Relaxed crystal structures

Ni5SnTe2 (I4/mmm), relaxed in r2SCAN+rVV10:
{"group": "I4/mmm", "cell": {"a": 3.725, "c": 19.386}, "sites": [["Sn", "2a", 0, 0, 0], ["Ni", "2b", 0, 0, 0.5], ["Ni", "8g", 0, 0.5, 0.0928], ["Te", "4e", 0, 0, 0.3227]]}

Ni2AlTe (P4/nmm), relaxed in r2SCAN+rVV10:
{"group": "P4/nmm", "origin": 2, "cell": {"a": 3.919, "c": 8.778}, "sites": [["Al", "2c", 0.25, 0.25, -0.0046], ["Ni", "4f", 0.75, 0.25, 0.1646], ["Te", "2c", 0.25, 0.25, 0.3476]]}

Ni5AlTe2 (I4/mmm), relaxed in r2SCAN+rVV10:
{"group": "I4/mmm", "cell": {"a": 3.625, "c": 19.54}, "sites": [["Al", "2a", 0, 0, 0], ["Ni", "2b", 0, 0, 0.5], ["Ni", "8g", 0, 0.5, 0.0859], ["Te", "4e", 0, 0, 0.3275]]}

Ni3GaTe2 (P63/mmc), relaxed in r2SCAN:
{"group": "P6_3/mmc", "cell": {"a": 3.952, "c": 16.6}, "sites": [["Ga", "2c", "1/3", "2/3", 0.25], ["Ni", "2d", "1/3", "2/3", 0.75], ["Ni", "4e", 0, 0, 0.1714], ["Te", "4f", "1/3", "2/3", 0.5993]]}

Ni3AlTe2 (P63/mmc), relaxed in r2SCAN+rVV10:
{"group": "P6_3/mmc", "cell": {"a": 3.942, "c": 16.087}, "sites": [["Al", "2c", "1/3", "2/3", 0.25], ["Ni", "2d", "1/3", "2/3", 0.75], ["Ni", "4e", 0, 0, 0.1711], ["Te", "4f", "1/3", "2/3", 0.5964]]}

Ni5Ga2Te2 (P-3m1), relaxed in r2SCAN:
{"group": "P-3m1", "cell": {"a": 3.947, "c": 10.82}, "sites": [["Ni", "1a", 0, 0, 0], ["Ga", "2d", "1/3", "2/3", 0.1077], ["Ni", "2d", "1/3", "2/3", 0.8761], ["Ni", "2c", 0, 0, 0.2398], ["Te", "2d", "1/3", "2/3", 0.6475]]}

NiPd2GaTe2 (P63/mmc), relaxed in r2SCAN:
{"group": "P6_3/mmc", "cell": {"a": 4.131, "c": 16.617}, "sites": [["Ga", "2c", "1/3", "2/3", 0.25], ["Ni", "2d", "1/3", "2/3", 0.75], ["Pd", "4e", 0, 0, 0.1657], ["Te", "4f", "1/3", "2/3", 0.5937]]}

Ni3GaTeSe (P63mc), relaxed in r2SCAN:
{"group": "P6_3mc", "cell": {"a": 3.918, "c": 15.915}, "sites": [["Ga", "2b", "1/3", "2/3", 0.25], ["Ni", "2b", "1/3", "2/3", 0.753], ["Ni", "2a", 0, 0, 0.1709], ["Ni", "2a", 0, 0, 0.3368], ["Te", "2b", "1/3", "2/3", 0.5945], ["Se", "2b", "1/3", "2/3", 0.8975]]}

Ni5SiTe2 (I4/mmm), relaxed in r2SCAN+rVV10:
{"group": "I4/mmm", "cell": {"a": 3.6, "c": 19.202}, "sites": [["Si", "2a", 0, 0, 0], ["Ni", "2b", 0, 0, 0.5], ["Ni", "8g", 0, 0.5, 0.084], ["Te", "4e", 0, 0, 0.3261]]}

Ni3GaTe2 (P63/mmc), relaxed in r2SCAN+rVV10:
{"group": "P6_3/mmc", "cell": {"a": 3.857, "c": 15.218}, "sites": [["Ga", "2c", "1/3", "2/3", 0.25], ["Ni", "2a", 0, 0, 0], ["Ni", "4e", 0, 0, 0.1706], ["Te", "4f", "1/3", "2/3", 0.5925]]}

Ni3GaTe2 (R3m), relaxed in r2SCAN+rVV10:
{"group": "R3m", "cell": {"a": 3.934, "c": 24.673}, "sites": [["Ni", "3a", 0, 0, 0], ["Te", "3a", 0, 0, 0.1013], ["Te", "3a", 0, 0, 0.8988], ["Ga", "3a", 0, 0, 0.3332], ["Ni", "3a", 0, 0, 0.6141], ["Ni", "3a", 0, 0, 0.7193]]}
